Relaxed structures: P63/m Nb3S4(10-10) on Pm-3m LaPb3(110)

2 cells of Nb3S4(10-10) on 2 of LaPb3(110), with [0001] along [1-10]; the film is strained by +2.8% and +2.7% in the plane and −2.0% along its normal. The learned potential PET-MAD placed the film on the substrate, for up to three pairs of terminations. DFT then relaxed up to 6 Å on each side of the interface, with the rest of the substrate held and the rest of the film rigid, and the same atoms of each slab alone.

The interface (8 La, 24 Nb, 24 Pb and 32 S atoms), relaxed in r2SCAN+rVV10:
88
Lattice="0 6.9593 0 -9.842 0 0 0 0 43.2" pbc="T T F"
Pb -7.383 1.65 7.324
Pb -2.462 1.65 7.324
Pb -7.38 5.309 7.339
Pb -2.459 5.309 7.339
Pb -4.921 0.004 8.761
Pb 0 0.004 8.761
La -4.922 3.485 9.101
La -0.001 3.485 9.101
Pb -7.377 1.726 10.715
Pb -2.456 1.726 10.715
Pb -7.379 5.241 10.718
Pb -2.458 5.241 10.718
La -4.921 0 12.468
La 0 0 12.468
Pb -4.921 3.48 12.468
Pb 0 3.48 12.468
Pb -7.382 1.74 14.208
Pb -2.461 1.74 14.208
Pb -7.382 5.22 14.208
Pb -2.461 5.22 14.208
La -9.805 3.478 15.896
La -4.972 3.479 15.866
Pb -9.804 6.958 15.919
Pb -5.066 6.959 15.949
Pb -2.607 1.727 17.72
Pb -2.607 5.226 17.719
Pb -7.291 1.753 17.753
Pb -7.291 5.203 17.751
Pb -0.477 3.476 19.188
La -9.785 6.956 19.316
La -4.837 6.955 19.516
Pb -4.704 3.475 19.685
Nb -2.323 1.826 21.009
Nb -2.323 5.125 21.009
S -9.714 1.712 21.609
S -9.713 5.239 21.609
S -3.545 6.955 22.203
S -3.393 3.476 22.445
Nb -0.996 3.476 22.939
Nb -1.118 6.955 22.867
S -8.668 -0.001 24.311
S -8.625 3.48 24.334
S -5.477 1.737 24.732
S -1.751 1.716 24.704
S -5.477 5.219 24.732
S -1.751 5.232 24.704
Nb -3.714 3.477 25.005
Nb -3.717 6.956 24.988
Nb -7.935 1.723 25.915
Nb -7.935 5.235 25.915
Nb -0.438 3.469 26.183
Nb -0.437 6.949 26.189
Nb -4.648 1.738 27.083
Nb -4.648 5.218 27.083
S -2.882 3.466 27.312
S -2.882 6.946 27.312
S -6.629 0.01 27.354
S -6.629 3.49 27.354
S -9.56 1.725 27.765
S -9.56 5.204 27.765
Nb -7.327 1.744 29.166
Nb -7.327 5.224 29.166
S -4.898 1.748 29.666
S -4.898 5.228 29.666
S -8.412 0.015 30.54
S -8.412 3.494 30.54
Nb -5.983 0.019 31.041
Nb -5.983 3.499 31.041
S -3.822 0.013 32.55
S -3.822 3.493 32.55
S -6.771 1.754 32.85
S -0.694 1.753 32.755
S -6.771 5.233 32.85
S -0.694 5.232 32.755
Nb -8.748 0.011 33.062
Nb -8.748 3.491 33.062
Nb -3.146 1.752 34.169
Nb -3.146 5.231 34.169
Nb -5.511 0.017 34.334
Nb -5.511 3.497 34.334
Nb -9.814 1.758 35.023
Nb -9.814 5.238 35.023
S -8.091 0.017 35.469
S -8.091 3.497 35.469
S -1.774 0.014 35.59
S -1.774 3.493 35.59
S -4.841 1.757 35.915
S -4.841 5.237 35.915

The strained slab of P63/m Nb3S4(10-10) alone (24 Nb and 32 S atoms), relaxed in r2SCAN+rVV10:
56
Lattice="0 6.9593 0 -9.842 0 0 0 0 28" pbc="T T F"
Nb -2.247 1.731 6.59
Nb -2.247 5.211 6.59
S -9.754 1.731 6.861
S -9.754 5.21 6.861
S -3.469 3.471 7.802
S -3.469 6.951 7.802
Nb -0.987 3.47 8.292
Nb -0.987 6.95 8.292
S -8.601 3.474 9.758
S -8.601 6.954 9.758
S -1.689 1.729 10.148
S -1.689 5.208 10.148
S -5.428 1.733 10.191
S -5.428 5.213 10.191
Nb -3.672 3.472 10.44
Nb -3.672 6.952 10.44
Nb -7.875 1.734 11.356
Nb -7.875 5.213 11.356
Nb -0.37 3.464 11.635
Nb -0.37 6.944 11.635
Nb -4.59 1.733 12.531
Nb -4.59 5.213 12.531
S -6.571 0.005 12.802
S -6.571 3.484 12.802
S -2.824 3.461 12.76
S -2.824 6.94 12.76
S -9.503 1.719 13.213
S -9.503 5.199 13.213
Nb -7.27 1.739 14.614
Nb -7.27 5.219 14.614
S -4.84 1.743 15.113
S -4.84 5.222 15.113
S -8.354 0.009 15.988
S -8.354 3.489 15.988
Nb -5.926 0.014 16.489
Nb -5.926 3.494 16.489
S -3.764 0.008 17.997
S -3.764 3.487 17.997
S -0.636 1.747 18.202
S -0.636 5.227 18.202
S -6.713 1.748 18.297
S -6.713 5.228 18.297
Nb -8.691 0.006 18.509
Nb -8.691 3.486 18.509
Nb -3.088 1.746 19.616
Nb -3.088 5.226 19.616
Nb -5.454 0.011 19.782
Nb -5.454 3.491 19.782
Nb -9.757 1.753 20.47
Nb -9.757 5.233 20.47
S -8.033 0.012 20.917
S -8.033 3.491 20.917
S -1.717 0.008 21.037
S -1.717 3.488 21.037
S -4.783 1.752 21.362
S -4.783 5.231 21.362

The interface (8 La, 24 Nb, 24 Pb and 32 S atoms), relaxed in r2SCAN+rVV10:
88
Lattice="0 6.9593 0 -9.842 0 0 0 0 43.2" pbc="T T F"
Pb -7.39 1.826 7.386
Pb -2.47 1.826 7.386
Pb -4.929 0.043 8.435
Pb -0.008 0.043 8.435
La -4.925 3.52 9.031
La -0.004 3.52 9.031
Pb -7.378 1.577 10.526
Pb -2.457 1.577 10.526
Pb -7.384 5.215 10.599
Pb -2.463 5.215 10.599
La -4.923 0.023 12.318
La -0.003 0.023 12.318
Pb -4.921 3.503 12.359
Pb 0 3.503 12.359
Pb -7.382 1.74 14.031
Pb -2.461 1.74 14.031
Pb -7.382 5.22 14.031
Pb -2.461 5.22 14.031
La -9.793 3.474 15.702
La -4.97 3.487 15.739
Pb -9.791 0.004 15.787
Pb -5.063 -0.001 15.774
Pb -2.497 1.645 17.447
Pb -2.51 5.272 17.515
Pb -7.316 1.788 17.658
Pb -7.311 5.167 17.73
Pb -0.499 3.471 19.008
La -9.742 0.016 19.229
La -4.822 0.036 19.28
Pb -4.634 3.491 19.305
Nb -2.36 1.858 20.884
Nb -2.368 5.135 20.869
Pb -6.88 5.082 21.209
Pb -6.896 1.92 21.264
S -9.807 1.747 21.568
S -9.821 5.249 21.559
S -3.607 0.016 22.054
S -3.497 3.501 22.286
Nb -1.207 0.019 22.773
Nb -1.116 3.495 22.86
S -8.752 0.012 24.192
S -8.723 3.493 24.221
S -5.59 1.75 24.587
S -1.867 1.741 24.598
S -5.591 5.238 24.59
S -1.867 5.257 24.595
Nb -3.833 0.015 24.865
Nb -3.831 3.495 24.882
Nb -8.05 1.737 25.808
Nb -8.05 5.248 25.807
Nb -0.543 0.022 26.065
Nb -0.549 3.503 26.067
Nb -4.767 1.754 26.962
Nb -4.767 5.233 26.962
S -6.748 0.003 27.233
S -3 0.026 27.191
S -6.748 3.482 27.233
S -3 3.506 27.191
S -9.679 1.767 27.644
S -9.679 5.247 27.644
Nb -7.446 1.748 29.045
Nb -7.446 5.228 29.045
S -5.017 1.744 29.545
S -5.017 5.224 29.545
S -8.531 3.478 30.419
S -8.531 6.957 30.419
Nb -6.102 3.473 30.92
Nb -6.102 6.953 30.92
S -3.941 -0.001 32.429
S -3.941 3.479 32.429
S -0.813 1.74 32.634
S -0.813 5.219 32.634
S -6.89 1.738 32.729
S -6.89 5.218 32.729
Nb -8.867 0.001 32.941
Nb -8.867 3.481 32.941
Nb -3.265 1.74 34.048
Nb -3.265 5.22 34.048
Nb -5.63 3.475 34.213
Nb -5.63 6.955 34.213
Nb -0.091 1.734 34.902
Nb -0.091 5.213 34.902
S -8.21 3.475 35.348
S -8.21 6.955 35.348
S -1.893 3.479 35.469
S -1.893 6.958 35.469
S -4.96 1.735 35.794
S -4.96 5.215 35.794

The interface (8 La, 24 Nb, 24 Pb and 32 S atoms), relaxed in r2SCAN+rVV10:
88
Lattice="0 6.9593 0 -9.842 0 0 0 0 43.2" pbc="T T F"
Pb -7.383 1.65 7.194
Pb -2.462 1.65 7.194
Pb -7.38 5.309 7.209
Pb -2.459 5.309 7.209
Pb -4.921 0.004 8.631
Pb 0 0.004 8.631
La -4.922 3.485 8.971
La -0.001 3.485 8.971
Pb -7.377 1.726 10.585
Pb -2.456 1.726 10.585
Pb -7.379 5.241 10.588
Pb -2.458 5.241 10.588
La -4.921 0 12.338
La 0 0 12.338
Pb -4.921 3.48 12.338
Pb 0 3.48 12.338
Pb -7.382 1.74 14.078
Pb -2.461 1.74 14.078
Pb -7.382 5.22 14.078
Pb -2.461 5.22 14.078
La -9.8 3.478 15.663
La -4.953 3.477 15.672
Pb -9.734 6.956 15.841
Pb -4.983 6.955 15.785
Pb -2.424 1.76 17.463
Pb -2.425 5.168 17.463
Pb -7.424 1.784 17.768
Pb -7.425 5.147 17.769
Pb -4.692 3.457 19.129
Pb -0.125 3.457 19.157
La -4.828 6.936 19.332
La -0.19 6.935 19.502
S -2.539 3.444 21.326
S -2.534 6.924 21.268
S -5.551 1.671 21.637
S -5.549 5.219 21.635
S -9.166 1.7 21.755
S -9.17 5.19 21.754
Nb -7.418 3.447 22.099
Nb -7.404 6.921 22.145
Nb -1.878 1.718 22.932
Nb -1.879 5.17 22.932
Nb -4.207 6.924 23.127
Nb -4.209 3.444 23.15
Nb -8.41 1.719 24.14
Nb -8.411 5.17 24.14
S -6.624 3.445 24.386
S -0.582 3.445 24.386
S -6.645 6.924 24.431
S -0.573 6.925 24.369
S -3.522 1.702 24.752
S -3.522 5.186 24.752
Nb -1.296 1.704 26.187
Nb -1.296 5.183 26.187
S -8.709 1.707 26.687
S -8.709 5.187 26.687
S -2.381 3.454 27.561
S -2.381 6.933 27.561
Nb -9.794 3.458 28.062
Nb -9.794 6.938 28.062
S -7.549 3.471 29.459
S -7.549 6.951 29.459
S -4.388 1.737 29.916
S -0.64 1.707 29.871
S -4.388 5.216 29.916
S -0.64 5.187 29.871
Nb -2.625 3.465 30.145
Nb -2.625 6.944 30.145
Nb -6.853 1.727 31.052
Nb -6.853 5.207 31.052
Nb -9.149 3.463 31.334
Nb -9.149 6.943 31.334
Nb -3.533 1.726 32.223
Nb -3.533 5.206 32.223
S -5.525 3.465 32.51
S -1.77 3.466 32.462
S -5.525 6.945 32.51
S -1.77 6.945 32.462
S -8.444 1.724 32.938
S -8.444 5.203 32.938
Nb -6.226 1.727 34.351
Nb -6.226 5.206 34.351
S -3.738 1.726 34.822
S -3.738 5.205 34.822
S -7.287 3.468 35.802
S -7.287 6.948 35.802
Nb -4.968 3.468 36.035
Nb -4.968 6.947 36.035

The strained slab of P63/m Nb3S4(10-10) alone (24 Nb and 32 S atoms), relaxed in r2SCAN+rVV10:
56
Lattice="0 6.9593 0 -9.842 0 0 0 0 28" pbc="T T F"
S -2.538 3.431 6.696
S -2.538 6.911 6.696
S -5.571 1.692 6.928
S -5.571 5.171 6.928
S -9.09 1.693 7.061
S -9.09 5.172 7.061
Nb -7.355 3.432 7.489
Nb -7.355 6.912 7.489
Nb -1.764 1.691 8.246
Nb -1.764 5.17 8.246
Nb -4.255 3.432 8.417
Nb -4.255 6.911 8.417
Nb -8.413 1.692 9.476
Nb -8.413 5.172 9.476
S -0.55 3.432 9.706
S -0.55 6.912 9.706
S -6.638 3.432 9.794
S -6.638 6.912 9.794
S -3.486 1.692 9.985
S -3.486 5.171 9.984
Nb -1.312 1.69 11.512
Nb -1.312 5.169 11.512
S -8.725 1.693 12.012
S -8.725 5.173 12.012
S -2.397 3.44 12.886
S -2.397 6.92 12.886
Nb -9.81 3.444 13.387
Nb -9.81 6.924 13.387
S -7.566 3.457 14.784
S -7.566 6.937 14.784
S -4.405 1.723 15.241
S -0.656 1.694 15.196
S -4.405 5.203 15.241
S -0.656 5.173 15.196
Nb -2.641 3.451 15.47
Nb -2.641 6.931 15.47
Nb -6.869 1.714 16.377
Nb -6.869 5.193 16.377
Nb -9.166 3.45 16.659
Nb -9.166 6.929 16.659
Nb -3.549 1.713 17.549
Nb -3.549 5.192 17.549
S -5.541 3.451 17.835
S -1.786 3.452 17.787
S -5.541 6.931 17.835
S -1.786 6.932 17.787
S -8.46 1.71 18.263
S -8.46 5.189 18.263
Nb -6.242 1.713 19.676
Nb -6.242 5.193 19.676
S -3.754 1.712 20.147
S -3.754 5.191 20.147
S -7.303 3.454 21.127
S -7.303 6.934 21.127
Nb -4.984 3.454 21.36
Nb -4.984 6.933 21.36
